Relaxed structures: amorphous SiO2/HfO2 with an oxide layer of 75% B and 25% Th

Each slab has the added oxide between SiO2 below and HfO2 above. Learned potentials melted, quenched and relaxed it. DFT then relaxed only its middle, for up to 12 steps.

A slab (B6Hf24O109Si24Th2), relaxed in r2SCAN:
165
Lattice="10.5 0 0 0 10.5 0 0 0 29" pbc="T T F"
O 4.412 6.795 5.319
O 7.144 5.593 5.42
O 6.762 8.245 5.458
O 9.366 8.758 5.467
O 1.712 7.989 5.649
O 7.743 0.365 5.653
Si 6.051 6.814 5.834
O 9.973 4.476 5.901
O 1.966 5.513 5.855
Si 2.872 6.86 6.039
Si 7.913 9.271 6.047
O 7.751 3.126 6.198
Si 8.308 4.665 6.224
O 5.55 1.588 6.328
Si 0.274 8.526 6.287
Si 7.18 1.645 6.528
Si 0.908 4.649 6.761
O 0.64 10.018 6.778
O 3.124 0.401 6.879
O 1.903 3.441 7.284
Si 4.538 0.977 7.446
O 5.881 6.712 7.446
O 10.245 7.582 7.486
O 8.402 5.485 7.621
O 3.268 7.054 7.617
Si 1.796 0.036 7.749
O 7.734 9.245 7.696
O 4.245 4.676 7.821
O 7.498 1.3 8.106
O 0.429 5.288 8.193
Si 4.544 6.226 8.204
Si 3.195 3.532 8.296
Si 9.655 6.299 8.271
O 5.365 10.351 8.297
O 4.045 2.17 8.404
O 1.057 1.199 8.643
Si 6.973 10.341 8.655
O 2.264 9.379 8.794
O 9.139 6.785 9.684
O 2.705 3.938 9.772
O 4.54 6.376 9.801
Si 0.575 0.951 10.168
O 7.26 10.216 10.239
O 9.826 10.417 10.17
Si 2.351 9.285 10.404
O 6.687 6.767 10.826
O 1.822 0.231 10.944
O 0.197 2.301 10.957
O 0.83 5.291 11.046
Si 8.246 6.955 11.008
O 3.844 9.036 11.03
Si 2.304 4.638 11.137
O 1.417 8.126 11.072
Si 8.602 9.98 11.146
Si 5.235 6.059 11.258
O 8.598 8.432 11.558
O 5.696 4.654 11.885
O 3.442 5.542 11.858
O 8.843 5.89 12.063
O 2.149 3.397 12.265
Si 10.353 5.466 12.347
O 4.401 1.743 12.545
Si 0.649 2.716 12.47
O 8.788 0.276 12.564
Si 4.106 8.682 12.586
O 5.116 7.343 12.689
Si 1.244 8.041 12.705
O 10.248 3.969 12.975
O 0.603 6.638 13.202
O 0.371 9.288 13.164
O 2.742 8.238 13.318
O 0.509 1.425 13.414
O 4.737 9.971 13.366
B 4.386 0.854 13.512
Th 4.426 3.797 13.472
Si 10.063 0.101 13.607
B 5.729 7.091 14.093
O 6.499 3.066 14.343
O 5.706 5.816 14.506
O 6.121 8.182 14.72
B 7.354 2.124 14.758
O 4.239 1.165 14.851
O 2.221 3.016 15.019
O 7.045 0.836 15.119
O 8.699 2.412 15.072
O 9.692 10.364 15.144
B 9.238 3.718 15.301
O 8.395 4.753 15.354
O 0.041 3.878 15.552
Hf 5.496 9.932 15.623
B 1.295 3.556 15.89
O 4.59 3.957 15.971
Hf 6.571 4.533 16.056
O 3.846 9.03 16.103
Hf 3.498 2.362 16.537
Hf 8.641 0.573 16.603
O 6.864 9.528 17.097
O 6.795 2.846 17.236
O 1.758 3.766 17.168
O 4.859 0.833 17.291
O 9.78 1.888 17.506
O 2.204 1.019 17.552
O 6.763 5.641 17.744
Hf 3.049 9.61 17.747
O 1.338 8.756 17.794
O 9.806 5.652 18.013
O 9.161 9.751 18.081
O 2.857 5.932 18.279
O 3.864 2.819 18.621
Hf 5.886 2.014 18.743
Hf 1.075 5.245 18.693
Hf 7.329 9.176 18.961
O 7.699 0.965 19.116
Th 4.787 5.748 19.056
O 4.228 8.542 19.053
Hf 8.248 5.72 19.182
Hf 0.039 8.837 19.222
Hf 2.332 1.756 19.395
Hf 9.38 2.055 19.387
O 8.743 7.729 19.372
O 8.652 3.81 19.622
O 3.36 0.06 19.846
O 0.603 0.421 19.809
O 1.047 3.459 19.764
O 5.938 3.814 19.812
O 0.856 7.055 19.847
O 6.352 7.243 19.826
O 5.717 10.334 19.842
B 4.442 9.572 19.998
O 9.952 2.001 21.438
O 9.951 5.5 21.438
O 9.95 9 21.438
O 4.698 2.002 21.462
O 4.697 5.502 21.461
O 4.697 9.001 21.462
O 1.98 1.994 21.647
O 7.225 2.003 21.646
O 1.979 5.496 21.645
O 7.224 5.501 21.646
O 1.98 8.997 21.648
O 7.222 9.002 21.648
Hf 0.866 0.246 21.926
Hf 6.11 0.252 21.943
Hf 0.865 3.745 21.923
Hf 6.11 3.751 21.944
Hf 0.865 7.247 21.923
Hf 6.11 7.25 21.944
Hf 3.445 1.995 23.045
Hf 8.702 2.001 23.026
Hf 3.444 5.495 23.043
Hf 8.702 5.499 23.026
Hf 3.445 8.995 23.045
Hf 8.701 9 23.026
O 4.74 0.249 23.418
O 9.993 0.25 23.394
O 4.741 3.749 23.419
O 9.996 3.747 23.394
O 4.741 7.247 23.418
O 9.994 7.251 23.393
O 2.297 0.245 23.466
O 7.554 0.253 23.461
O 2.297 3.746 23.461
O 7.556 3.752 23.462
O 2.297 7.245 23.461
O 7.555 7.25 23.46

A slab (B6Hf24O109Si24Th2), relaxed in r2SCAN:
165
Lattice="10.5 0 0 0 10.5 0 0 0 29" pbc="T T F"
O 4.008 6.889 5.272
O 0.987 2.714 5.41
O 1.86 5.415 5.398
O 1.375 8.033 5.455
O 0.278 0.039 5.602
O 5.607 4.732 5.642
O 6.736 7.254 5.656
O 9.162 8.438 5.81
Si 2.464 6.873 5.868
O 5.872 1.86 5.993
Si 0.933 4.253 6.031
Si 5.41 6.345 5.966
O 9.908 4.815 6.137
Si 0.179 8.973 6.109
Si 1.073 1.298 6.261
O 6.916 9.828 6.255
Si 7.649 8.38 6.447
O 2.594 0.757 6.482
Si 6.163 3.413 6.459
O 7.766 3.491 6.478
Si 6.219 0.589 6.99
Si 8.824 4.387 7.277
O 2.664 7.051 7.488
O 1.383 4.031 7.561
O 5.21 6.527 7.564
O 4.829 0.07 7.686
O 0.377 8.959 7.707
O 0.527 1.597 7.791
Si 3.307 0.58 7.937
O 5.564 3.476 7.96
O 8.032 5.595 7.957
O 7.292 1.156 8.102
O 7.77 8.082 8.058
Si 3.836 6.4 8.415
Si 0.557 3.048 8.54
O 9.531 3.603 8.518
O 3.46 4.846 8.538
O 3.392 2.081 8.56
Si 4.21 3.451 8.823
O 2.446 10.055 8.9
Si 7.863 6.809 9.081
Si 0.828 9.593 9.081
Si 8.565 1.028 9.176
O 9.746 10.462 9.244
O 4.019 7.083 9.834
O 6.579 6.522 10.021
O 9.111 7.125 10.044
O 0.822 2.609 10.051
O 0.882 8.472 10.189
O 8.717 2.051 10.381
O 4.543 3.484 10.384
Si 5.258 6.936 10.909
Si 10.29 7.613 11.079
Si 10.213 2.304 11.269
O 5.453 8.411 11.482
O 0.466 6.239 11.561
Si 3.984 4.224 11.71
O 2.391 4.474 11.725
O 4.782 5.67 11.873
O 10.392 0.891 11.957
O 10.362 3.668 12.111
O 5.182 0.517 12.248
O 9.861 8.716 12.162
Si 0.937 4.911 12.385
Si 5.437 9.455 12.756
O 4.43 3.208 12.884
Si 10.41 10.053 13.007
Si 4.522 1.597 13.315
O 1.483 9.89 13.304
O 6.901 9.324 13.478
O 3.02 1.155 13.658
O 6.556 6.927 13.84
O 4.317 9.043 13.78
O 1.212 5.277 13.92
B 7.15 8.098 14.147
B 2.357 0.025 14.172
O 9.441 5.789 14.313
O 9.515 10.266 14.26
O 5.598 1.613 14.518
B 0.22 5.904 14.736
Th 4.891 5.425 14.954
O 6.862 4.577 15.22
O 7.987 8.161 15.223
O 8.721 2.068 15.298
O 2.531 10.117 15.445
O 3.532 6.966 15.464
B 5.506 2.276 15.725
Hf 7.981 6.075 15.681
O 0.563 6.598 15.846
Hf 4 8.836 15.788
Th 7.992 0.019 15.906
O 4.619 3.286 15.983
O 5.675 9.878 16.271
B 9.342 2.418 16.428
O 6.034 6.705 16.5
O 10.181 3.49 16.582
O 6.263 1.858 16.767
O 9.064 1.564 17.522
B 0.723 3.564 17.498
O 8.832 5.742 17.511
O 9.602 8.498 17.725
O 1.46 2.484 17.791
Hf 0.154 6.785 17.776
O 3.982 5.085 17.908
O 4.175 8.581 17.9
O 1.007 4.827 18.021
O 3.939 1.526 18.079
Hf 5.385 0.13 18.246
Hf 5.121 3.251 18.153
Hf 5.345 6.608 18.388
O 7.357 10.079 18.402
O 6.425 4.762 18.689
O 1.739 7.105 19.006
O 6.351 1.854 19.209
O 7.029 7.203 19.317
Hf 8.296 1.553 19.408
Hf 2.392 1.795 19.449
Hf 8.202 5.277 19.433
Hf 8.51 8.675 19.363
O 1.804 10.354 19.415
Hf 2.569 5.037 19.507
Hf 2.879 8.748 19.541
O 8.991 3.433 19.775
O 4.049 3.424 19.875
O 9.572 6.82 19.852
O 4.112 6.845 19.991
O 4.473 10.129 19.966
O 9.364 10.422 20.005
O 1.554 3.474 20.157
O 3.009 1.637 21.598
O 8.259 1.64 21.586
O 3.009 5.136 21.598
O 8.263 5.142 21.583
O 3.005 8.644 21.598
O 8.259 8.651 21.583
O 0.291 1.641 21.789
O 5.537 1.638 21.791
O 0.291 5.139 21.785
O 5.537 5.141 21.784
O 0.288 8.643 21.791
O 5.535 8.641 21.785
Hf 4.424 3.389 22.078
Hf 9.676 3.389 22.068
Hf 4.422 6.89 22.078
Hf 9.678 6.89 22.067
Hf 4.42 10.39 22.081
Hf 9.674 10.393 22.071
Hf 1.76 1.638 23.183
Hf 7.014 1.639 23.174
Hf 1.76 5.136 23.181
Hf 7.013 5.141 23.168
Hf 1.759 8.64 23.184
Hf 7.012 8.642 23.17
O 8.307 3.392 23.539
O 8.31 6.893 23.536
O 8.308 10.393 23.547
O 0.613 3.39 23.605
O 3.057 3.386 23.554
O 5.868 3.394 23.599
O 0.615 6.888 23.599
O 3.058 6.889 23.554
O 5.869 6.892 23.598
O 0.613 10.391 23.605
O 3.056 10.389 23.559
O 5.867 10.388 23.603

A slab (B6Hf24O109Si24Th2), relaxed in r2SCAN:
165
Lattice="10.5 0 0 0 10.5 0 0 0 29" pbc="T T F"
O 7.545 0.778 5.265
O 10.329 0.141 5.381
O 1.851 8.677 5.493
O 4.796 1.503 5.609
O 2.401 5.958 5.711
O 2.276 0.732 5.759
O 6.737 3.185 5.777
Si 8.825 0.057 5.994
Si 6.364 1.635 6.022
O 4.416 7.71 5.994
O 8.548 8.969 5.989
Si 2.773 7.508 6.147
Si 1.202 10.078 6.087
O 6.147 5.694 6.189
O 2.776 3.269 6.269
Si 3.366 1.736 6.376
O 0.393 4.509 6.725
Si 2.027 4.667 6.679
Si 6.69 4.343 6.89
O 9.346 6.672 6.93
Si 5.548 6.995 6.951
Si 8.456 7.984 7.255
O 8.212 4.478 7.433
O 8.913 0.657 7.526
Si 9.656 5.201 7.541
O 6.854 7.806 7.463
O 6.475 1.238 7.605
O 2.497 7.604 7.746
O 0.888 9.844 7.677
O 3.584 1.217 7.892
O 5.593 3.934 8.032
O 2.55 5.073 8.167
O 4.798 6.534 8.311
Si 7.773 1.135 8.588
O 9.142 8.653 8.559
Si 3.217 6.475 8.657
Si 0.05 9.358 8.979
O 10.115 5.268 9.088
O 8.364 2.455 9.269
Si 3.474 1.414 9.467
Si 5.402 3.74 9.699
O 7.527 0.034 9.763
O 10.139 0.184 9.878
O 4.711 2.331 9.864
O 2.107 2.103 9.998
O 0.686 8.38 10.089
O 3.717 0.009 10.208
O 3.127 6.89 10.217
O 4.503 4.863 10.436
O 6.667 3.585 10.716
Si 10.181 5.007 10.699
Si 8.802 0.057 10.795
Si 8.102 2.855 10.825
O 1.025 4.185 11.109
O 9.062 4.018 11.296
O 9.862 6.478 11.304
Si 1.745 2.765 11.447
Si 3.863 6.022 11.381
Si 10.323 8.01 11.427
O 8.452 1.433 11.66
O 9.091 9.172 11.65
Si 4.054 10.323 11.777
O 4.774 8.876 11.856
O 0.918 1.633 12.339
O 3.085 3.006 12.282
O 5.26 6.515 12.341
O 5.088 0.876 12.4
O 2.811 5.915 12.544
O 2.636 10.428 12.572
O 0.77 8.073 12.701
B 1.418 0.468 12.872
B 5.894 5.33 13.056
Si 5.384 8.103 13.142
O 5.063 4.304 13.211
O 7.131 5.467 13.454
O 6.907 8.206 13.607
B 5.374 1.206 13.737
Si 3.807 3.378 13.702
O 0.638 10.189 13.729
B 1.074 8.823 13.812
O 0.084 5.558 14.014
O 6.461 0.69 14.315
O 4.502 2.072 14.357
Hf 2.058 6.032 14.389
O 4.429 8.374 14.365
Th 8.411 10.137 14.51
O 2.793 4.128 14.669
O 1.732 8.195 14.775
Hf 7.776 6.643 14.968
O 9.019 8.192 15.117
B 10.303 5.479 15.329
O 9.076 5.339 15.903
O 3.352 6.446 15.879
O 9.214 0.669 16.138
O 0.852 5.665 16.199
Hf 3.558 8.47 16.195
O 6.47 6.336 16.314
O 2.639 10.253 16.459
B 1.616 10.41 17.274
O 4.957 9.06 17.383
O 0.798 9.259 17.612
O 1.05 1.017 17.827
Th 2.647 5.289 17.778
O 8.066 9.276 17.784
O 0.903 3.738 17.884
O 7.972 3.935 17.855
O 4.73 4.264 17.889
Hf 9.606 10.499 17.964
Hf 9.775 5.061 18.102
Hf 6.484 5.39 18.108
O 2.97 7.531 18.24
O 8.339 6.42 18.59
O 0.676 6.37 18.856
O 5.897 7.025 19.147
O 6.22 1.758 19.158
Hf 4.592 8.598 19.249
O 9.511 1.524 19.271
O 2.991 1.735 19.334
Hf 1.159 2.481 19.379
Hf 4.594 2.853 19.431
Hf 1.164 8.215 19.365
Hf 7.788 8.201 19.366
Hf 7.885 2.744 19.476
O 9.788 9.135 19.782
O 9.705 4.104 19.874
O 2.746 4.216 19.854
O 6.345 4.247 19.931
O 2.755 9.365 19.923
O 6.282 9.47 19.935
O 1.02 2.962 21.53
O 4.521 2.961 21.527
O 8.024 2.963 21.525
O 1.013 8.213 21.522
O 4.522 8.211 21.522
O 8.032 8.213 21.522
O 1.02 0.24 21.716
O 4.521 0.237 21.718
O 8.023 0.24 21.713
O 1.019 5.488 21.718
O 4.52 5.486 21.719
O 8.021 5.489 21.714
Hf 2.768 4.372 22.012
Hf 6.271 4.373 22.009
Hf 9.769 4.371 22.01
Hf 2.768 9.626 22.005
Hf 6.274 9.624 22.004
Hf 9.771 9.621 22.007
Hf 1.02 1.706 23.112
Hf 4.522 1.708 23.109
Hf 8.023 1.707 23.107
Hf 1.018 6.96 23.106
Hf 4.521 6.959 23.106
Hf 8.023 6.959 23.105
O 2.771 0.56 23.533
O 6.272 0.559 23.532
O 9.771 0.556 23.535
O 2.771 3.002 23.485
O 6.273 3.001 23.48
O 9.767 2.999 23.483
O 2.769 5.813 23.534
O 6.271 5.811 23.532
O 9.768 5.807 23.534
O 2.767 8.252 23.474
O 6.274 8.252 23.474
O 9.772 8.251 23.485

A slab (B6Hf24O109Si24Th2), relaxed in r2SCAN:
165
Lattice="10.5 0 0 0 10.5 0 0 0 29" pbc="T T F"
O 3.939 5.173 5.429
O 6.318 6.711 5.406
O 8.316 8.392 5.584
O 9.181 1.003 5.726
O 1.421 1.264 5.66
O 1.202 4.577 5.724
O 3.978 0.631 5.861
O 8.992 4.563 5.922
O 10.44 6.802 5.932
O 5.67 9.144 5.893
O 0.269 9.429 5.861
O 6.534 1.057 6.085
Si 5.37 5.598 6.098
Si 0.126 0.5 6.243
Si 6.825 8.054 6.167
O 6.305 4.277 6.254
Si 2.709 4.539 6.316
Si 9.786 8.22 6.291
Si 10.389 5.257 6.405
Si 5.329 0.082 6.535
Si 2.78 1.459 6.529
O 3.137 3.019 6.614
Si 7.97 1.132 6.807
Si 7.769 4.099 6.912
O 8.038 2.604 7.443
O 4.993 6.322 7.498
O 2.613 5.385 7.701
O 7.034 8.044 7.796
O 0.086 0.824 7.856
O 9.595 8.329 7.906
O 8.042 10.459 7.919
O 2.591 0.856 8.03
O 10.423 5.112 8.039
O 5.168 0.045 8.158
O 7.86 4.992 8.262
Si 3.793 6.082 8.541
Si 8.206 8.943 8.485
Si 1.27 0.757 8.957
Si 9.235 4.966 9.131
O 3.178 7.544 9.114
O 1.565 9.748 9.508
Si 5.2 0.332 9.746
O 4.208 5.331 9.887
O 9.468 3.667 10.044
Si 2.819 8.84 10.042
O 0.722 1.721 10.069
O 4.728 1.848 10.111
O 9.17 6.217 10.128
O 8.148 8.577 10.082
O 4.169 9.729 10.29
O 6.503 6.504 10.426
O 6.668 0.209 10.482
Si 7.975 7.092 10.76
Si 10.086 2.488 10.936
Si 5.343 5.555 11.027
O 5.835 4.045 11.277
O 8.786 1.617 11.421
Si 5.001 2.677 11.496
O 2.348 8.595 11.582
Si 7.346 0.91 11.809
O 0.617 2.991 12.093
O 3.512 3.002 12.092
O 2.171 0.822 12.296
O 6.11 1.829 12.362
O 4.793 6.235 12.395
O 8.126 6.914 12.362
Si 2.067 2.4 12.612
Si 2.381 9.755 12.735
O 7.714 10.411 13.027
O 3.862 9.682 13.42
B 4.82 5.938 13.745
O 1.149 9.481 13.724
Si 8.276 7.009 13.961
O 1.992 2.89 14.17
O 5.138 4.688 14.178
B 7.978 9.742 14.176
O 0.711 4.948 14.34
O 9.886 7.02 14.283
O 7.527 8.427 14.292
O 4.514 6.947 14.646
B 1.814 4.161 14.678
B 0.485 6.259 14.703
O 7.648 5.974 15.014
Hf 4.517 8.891 15.036
O 8.675 10.191 15.264
O 2.777 4.591 15.534
O 1.306 6.946 15.522
O 5.014 1.845 15.618
Th 0.502 9.24 15.766
Hf 4.753 3.753 15.861
O 2.877 9.216 15.986
O 5.882 10.062 15.962
B 5.408 0.859 16.524
O 6.623 3.757 16.859
Hf 7.249 5.789 16.976
O 5.138 5.566 17.06
Th 2.887 6.333 17.19
Hf 7.748 9.763 17.226
O 1.199 0.301 17.321
O 6.624 1.17 17.387
O 6.97 7.8 17.363
O 9.486 8.637 17.435
O 4.34 0.67 17.578
O 9.083 0.993 17.721
O 8.887 4.573 17.673
O 3.634 3.753 17.831
O 4.292 8.166 17.77
O 1.561 8.071 17.931
Hf 7.98 2.681 17.994
Hf 2.85 9.74 18.118
O 1.389 5.327 18.413
B 2.969 2.931 18.76
O 1.688 2.555 18.883
Hf 0.212 0.958 19.064
O 6.708 5.923 19.08
Hf 5.695 7.812 19.105
O 6.658 9.695 19.057
Hf 5.275 4.518 19.153
Hf 10.301 4.678 19.179
Hf 0.008 8.287 19.219
Hf 5.517 0.872 19.256
O 6.565 2.788 19.41
O 9.459 2.771 19.585
O 4.167 6.202 19.619
O 1.426 9.883 19.627
O 3.973 2.628 19.714
O 9.565 6.448 19.672
O 4.143 9.875 19.747
O 9.388 9.865 19.726
O 0.062 1.035 21.328
O 5.313 1.036 21.33
O 0.063 4.545 21.326
O 5.313 4.541 21.329
O 0.064 8.043 21.327
O 5.313 8.042 21.329
O 2.785 1.046 21.523
O 8.035 1.046 21.523
O 2.786 4.545 21.524
O 8.034 4.545 21.522
O 2.785 8.044 21.522
O 8.037 8.044 21.523
Hf 3.9 2.795 21.816
Hf 9.148 2.797 21.812
Hf 3.9 6.296 21.813
Hf 9.151 6.295 21.81
Hf 3.901 9.795 21.812
Hf 9.151 9.795 21.81
Hf 1.315 1.042 22.912
Hf 6.565 1.042 22.914
Hf 1.314 4.544 22.912
Hf 6.565 4.544 22.914
Hf 1.315 8.043 22.912
Hf 6.567 8.043 22.913
O 0.022 2.796 23.282
O 2.463 2.794 23.34
O 5.272 2.794 23.287
O 7.713 2.796 23.339
O 0.021 6.296 23.284
O 2.463 6.294 23.337
O 5.272 6.298 23.285
O 7.714 6.293 23.338
O 0.021 9.795 23.284
O 2.462 9.794 23.336
O 5.273 9.795 23.285
O 7.713 9.794 23.336

A slab (B6Hf24O109Si24Th2), relaxed in r2SCAN:
165
Lattice="10.5 0 0 0 10.5 0 0 0 29" pbc="T T F"
O 1.486 5.811 5.164
O 2.027 2.975 5.42
O 1.448 0.438 5.458
O 0.643 8.482 5.521
O 9.312 0.175 5.839
O 3.98 1.221 5.835
O 10.128 4.132 5.917
Si 1.259 4.335 5.877
O 6.756 0.891 6.001
Si 1.515 7.2 6.073
O 5.111 9.277 6.082
Si 0.287 9.986 6.08
Si 2.407 1.551 6.154
O 3.102 7.544 6.287
Si 5.26 0.381 6.406
Si 8.188 0.898 6.813
Si 4.492 8.036 6.965
O 8.543 2.497 7.14
O 7.865 5.227 7.094
Si 9.067 4.085 7.172
O 5.612 6.841 7.161
O 1.867 4.511 7.381
O 0.76 6.857 7.479
O 0.387 9.993 7.703
O 2.063 1.444 7.784
O 5.217 0.581 8.007
Si 6.961 6.324 7.959
O 8.077 10.421 8.158
Si 0.943 5.465 8.3
O 10.018 4.666 8.423
O 7.754 7.709 8.392
O 4.125 8.691 8.422
Si 0.948 0.635 8.704
O 10.368 1.828 9.028
Si 7.732 9.175 9.146
Si 4.861 9.972 9.115
O 6.763 5.403 9.314
O 1.649 5.665 9.735
O 6.249 9.425 9.747
O 1.235 10.413 10.087
O 3.916 0.103 10.248
O 8.341 3.18 10.151
Si 9.86 2.596 10.368
O 8.739 9.229 10.419
Si 7.216 4.359 10.491
O 0.446 3.694 10.863
O 3.167 3.784 10.908
Si 1.774 4.61 10.96
O 5.842 3.738 11.053
O 10.039 1.449 11.53
Si 0.746 0.352 11.58
O 7.965 5.173 11.653
Si 3.689 0.467 11.813
Si 4.47 3.395 11.841
O 9.58 7.22 11.835
Si 9.252 8.808 11.899
O 4.533 1.796 12.119
O 2.142 0.836 12.228
O 0.129 9.554 12.29
O 1.704 5.395 12.382
Si 8.853 6.03 12.631
O 4.152 9.719 12.674
O 8.209 9.094 13.117
O 5.797 8.135 13.234
O 4.266 4.092 13.274
O 10.041 5.155 13.377
B 0.968 5.195 13.498
B 4.685 8.87 13.599
O 7.941 6.621 13.811
Si 7.243 8.083 13.965
O 7.65 3.902 14.605
O 1.426 4.941 14.743
O 4.192 8.776 14.86
O 0.249 2.402 15.367
Th 3.766 4.064 15.386
O 6.993 8.326 15.546
B 7.003 3.159 15.552
Th 9.594 4.225 15.637
O 5.658 3.013 15.705
O 4.402 6.043 15.896
O 0.236 8.19 16.028
O 0.967 10.436 16.127
B 10.446 9.524 16.22
Hf 5.086 7.837 16.355
Si 0.889 1.509 16.528
O 7.921 2.627 16.492
O 9.271 6.35 16.583
O 9.206 9.914 16.589
O 2.404 2.113 16.813
B 10.391 7.134 16.833
O 5.755 9.928 17.032
B 4.667 0.062 17.495
O 3.491 9.84 17.509
Hf 7.69 9.376 17.704
O 10.456 1.675 17.91
O 0.734 6.795 17.881
O 6.631 7.472 17.903
O 4.731 1.221 18.244
O 9.438 4.339 18.214
O 6.916 4.416 18.249
O 4.148 7.503 18.204
O 1.7 4.342 18.282
O 4.109 4.342 18.312
Hf 8.121 2.719 18.492
Hf 8.132 6.082 18.537
O 7.64 0.744 18.615
O 8.993 8.012 18.584
Hf 2.718 6.096 18.73
Hf 2.896 2.649 18.765
Si 2.921 9.694 19.042
O 2.114 0.578 19.253
O 1.962 8.471 19.344
Hf 5.521 7.699 19.749
Hf 0.219 1.023 19.849
Hf 5.536 4.349 19.789
Hf 0.301 4.373 19.795
Hf 0.12 7.777 19.79
O 6.654 9.372 19.775
Hf 5.918 0.804 19.895
O 6.739 2.652 20.027
O 6.705 6.114 20.086
O 9.41 2.603 20.235
O 1.45 2.72 20.189
O 9.394 6.039 20.216
O 1.432 6.051 20.242
O 4.145 9.645 20.152
O 4.238 2.62 20.321
O 4.127 6.059 20.298
O 9.954 9.694 20.261
O 0.11 0.865 21.939
O 0.112 4.362 21.942
O 5.367 4.358 21.948
O 0.115 7.859 21.943
O 5.364 0.856 21.95
O 5.368 7.85 21.953
O 2.837 0.851 22.134
O 8.083 0.866 22.142
O 2.837 4.35 22.136
O 8.085 4.367 22.147
O 2.841 7.849 22.141
O 8.086 7.862 22.145
Hf 3.953 2.602 22.428
Hf 9.199 2.615 22.427
Hf 3.955 6.098 22.431
Hf 9.201 6.114 22.431
Hf 3.953 9.601 22.433
Hf 9.198 9.614 22.425
Hf 1.363 0.853 23.522
Hf 6.615 0.86 23.536
Hf 1.365 4.351 23.526
Hf 6.614 4.361 23.538
Hf 1.366 7.851 23.527
Hf 6.616 7.858 23.54
O 0.071 2.61 23.898
O 2.513 2.599 23.949
O 5.32 2.61 23.905
O 0.069 6.109 23.904
O 5.317 6.102 23.913
O 0.068 9.614 23.896
O 2.508 9.601 23.95
O 5.317 9.607 23.912
O 7.763 2.612 23.958
O 2.51 6.098 23.95
O 7.763 6.114 23.964
O 7.76 9.612 23.955

A slab (B6Hf24O109Si24Th2), relaxed in r2SCAN:
165
Lattice="10.5 0 0 0 10.5 0 0 0 29" pbc="T T F"
O 3.78 10.468 5.205
O 1.109 0.936 5.284
O 9.047 0.356 5.495
O 6.567 9.819 5.464
O 8.426 7.992 5.622
Si 2.573 0.771 5.965
Si 8.095 9.594 5.996
Si 10.237 1.318 6.119
O 10.096 2.97 6.129
O 6.473 6.124 6.121
Si 5.128 10.182 6.129
O 3.135 2.263 6.303
O 8.878 5.301 6.368
Si 7.968 6.648 6.478
O 5.051 3.951 6.649
O 5.435 1.147 6.811
O 4.681 8.892 7.015
Si 4.541 2.48 7.1
Si 9.962 4.317 7.091
Si 5.628 5.337 7.272
O 0.673 5.413 7.371
O 2.347 10.496 7.4
O 8.275 9.634 7.609
O 10.433 0.871 7.674
O 2.32 7.533 7.789
O 4.578 6.407 7.879
O 7.896 7.128 8.047
Si 3.906 7.888 8.028
Si 0.96 6.769 8.265
O 10.276 7.886 8.252
Si 1.273 0.52 8.505
O 9.624 3.639 8.538
O 6.603 4.826 8.47
Si 8.754 8.41 8.561
O 4.354 2.448 8.706
O 1.874 1.797 9.309
O 4.368 8.631 9.399
O 1.124 9.863 9.622
Si 3.132 2.703 9.755
O 2.554 4.217 9.8
O 0.93 6.227 9.786
O 6.326 0.287 9.976
O 8.168 8.636 10.031
Si 9.269 3.458 10.097
Si 6.761 5.069 10.063
O 8.504 2.027 10.341
Si 5.108 9.7 10.396
O 8.203 4.57 10.556
Si 1.358 4.93 10.643
O 6.659 6.564 10.593
O 5.564 4.292 10.81
O 0.152 3.841 10.895
Si 7.315 1.104 11.018
O 3.964 10.494 11.121
Si 7.21 7.935 11.163
Si 1.154 9.485 11.208
O 3.726 2.52 11.288
O 5.887 8.788 11.484
O 2.153 8.233 11.592
O 10.184 8.964 11.553
O 6.292 2.033 11.929
Si 5.133 3.173 11.855
O 8.102 0.126 12.036
O 1.888 5.557 12.042
O 1.442 0.254 12.145
O 8.076 8.003 12.532
Si 8.996 9.366 12.549
Si 2.352 7.002 12.645
O 3.916 6.88 13.07
Th 3.326 0.436 13.182
O 4.748 3.758 13.31
B 4.562 7.812 13.861
O 1.418 7.358 13.951
O 9.603 9.692 13.986
O 3.973 9.006 14.083
B 3.671 3.616 14.168
O 3.142 2.413 14.451
O 5.75 7.429 14.486
O 6.782 9.561 14.73
O 3.103 4.748 14.751
O 7.326 1.695 14.933
B 6.714 8.221 15.042
O 1.759 0.243 15.146
B 0.78 6.855 15.054
O 4.933 0.796 15.371
B 8.529 2.124 15.43
O 0.924 5.513 15.406
Si 6.487 0.423 15.528
B 1.988 4.66 15.572
Hf 0.081 9.859 15.613
O 8.779 3.447 15.656
O 0.027 7.756 15.793
O 9.346 1.103 15.961
O 7.627 7.745 15.953
O 2.095 3.796 16.661
Th 3.202 1.019 16.753
O 6.895 0.241 17.135
O 1.82 9.34 17.358
Hf 8.971 4.279 17.458
Hf 8.769 7.61 17.536
O 4.513 2.844 17.638
O 10.048 6.019 17.589
O 4.468 9.655 17.589
O 9.653 9.666 17.614
O 2.253 6.314 17.675
O 4.731 6.358 17.667
O 10.11 2.635 17.801
Hf 3.551 4.654 17.898
Hf 3.316 8.024 18.047
Hf 8.675 1.091 18.059
O 7.564 2.957 18.13
O 7.622 5.764 18.077
O 1.905 1.075 18.742
O 7.202 8.203 18.789
Hf 5.945 9.841 19
Hf 5.878 2.555 19.15
Hf 0.833 6.191 19.145
Hf 6.088 6.436 19.117
Hf 0.754 9.658 19.07
Hf 0.922 2.739 19.246
O 2.187 4.356 19.349
O 7.252 0.857 19.492
O 5.053 4.513 19.543
O 10.001 7.879 19.47
O 10.014 0.884 19.64
O 4.712 0.958 19.613
O 10.048 4.468 19.605
O 2.024 8.045 19.561
O 4.754 8.045 19.624
O 0.674 2.711 21.255
O 5.927 2.712 21.261
O 0.677 6.207 21.254
O 5.926 6.213 21.262
O 0.676 9.709 21.255
O 5.929 9.709 21.26
O 8.647 2.713 21.449
O 8.649 6.215 21.448
O 8.651 9.712 21.449
O 3.401 2.714 21.457
O 3.4 6.215 21.456
O 3.399 9.716 21.457
Hf 4.515 0.964 21.749
Hf 9.764 0.964 21.737
Hf 4.516 4.466 21.746
Hf 9.764 4.463 21.735
Hf 4.513 7.966 21.748
Hf 9.765 7.963 21.736
Hf 1.928 2.713 22.842
Hf 7.181 2.711 22.843
Hf 1.927 6.211 22.842
Hf 7.183 6.213 22.843
Hf 1.926 9.712 22.843
Hf 7.183 9.71 22.843
O 0.635 0.963 23.21
O 5.889 0.962 23.218
O 0.634 4.464 23.21
O 5.888 4.466 23.218
O 0.634 7.963 23.21
O 5.887 7.968 23.218
O 3.075 0.964 23.272
O 8.33 0.962 23.265
O 3.076 4.464 23.27
O 8.328 4.463 23.262
O 3.073 7.964 23.271
O 8.331 7.962 23.266
